Crystal record: Hf15Ru (Pm-3m)

This crystal was modelled from Ta15Ru (Pm-3m; itself a constructed crystal) by replacing Ta by Hf.

How was it computed?
The geometry is from r2SCAN (VASP, 450 eV cutoff) under symmetry constraints. Values from PBEsol (VASP) and the machine-learned potential PET-OMat-S follow a separate relaxation.

Computing times, on virtual CPUs of a shared Intel Xeon server
Method | k-points | One run
r2SCAN (VASP) | 5×5×5 | not given
r2SCAN (GPAW) | 5×5×5 | 15 min on 8 CPUs
PBEsol (VASP) | 5×5×5 | not given
PET-OMat-S | n/a | under 1 s on 1 CPU
PBEsol+DMFT (w2dynamics) | 6×6×6 | not given
One run is the wall time to compute the 16-atom cell from scratch, at fixed geometry with those k-points, plus any analysis of its bands, orbitals and charges, which differs between methods. DMFT's k-points and times are for primitive cells, which can have fewer atoms, and one run covers its bands and all the iterations of its loop.

A machine-learned potential finds that this structure, once disturbed, distorts and gains at least 17 meV per atom. The density of states is a broadened average over interpolated bands, and can be 20% or more from the value at the Fermi level itself.

What does the calculation predict?
Property | Method and value
Formation energy (eV/atom) | r2SCAN gives 0.041, PBEsol gives 0.022, PET-OMat-S gives 0.033
Volume per atom (Å³) | r2SCAN gives 21.46, PBEsol gives 20.75, PET-OMat-S gives 21.78
Bulk modulus (GPa) | PET-OMat-S gives 95
Density of states within 0.4 eV of E_F (states/eV per atom) | r2SCAN gives 1.34, PBEsol gives 1.36

It has no band gap in r2SCAN, and the states at the Fermi level are mainly Hf d. Dynamical mean-field theory (PBEsol+DMFT in w2dynamics; U = 4.7 eV and J = 0.62 eV on Ru d) describes the paramagnet at 600 K. Such results depend on U and J. The paramagnet is a Fermi liquid. It has a mass enhancement of 1.0 and no large unscreened d moment.

What is known of its stability?
At 0 K, PET-OMat-S finds it unstable, with imaginary vibration at the zone centre (down to 65i cm⁻¹). In r2SCAN it is unstable against its elements.

Where are the atoms?
The crystal is cubic (Pm-3m). Its primitive cell in fractional coordinates:
a, b, c = 7.002, 7.002, 7.002 Å; α, β, γ = 90°, 90°, 90°
Ru 0.5 0.5 0.5
Hf 0 0 0
Hf 0 0.5 0.5
Hf 0.5 0 0.5
Hf 0.5 0.5 0
Hf 0.5 0 0
Hf 0 0.5 0
Hf 0 0 0.5
Hf 0.2707 0.2707 0.2707
Hf 0.7293 0.7293 0.7293
Hf 0.7293 0.2707 0.2707
Hf 0.2707 0.7293 0.7293
Hf 0.7293 0.7293 0.2707
Hf 0.2707 0.2707 0.7293
Hf 0.2707 0.7293 0.2707
Hf 0.7293 0.2707 0.7293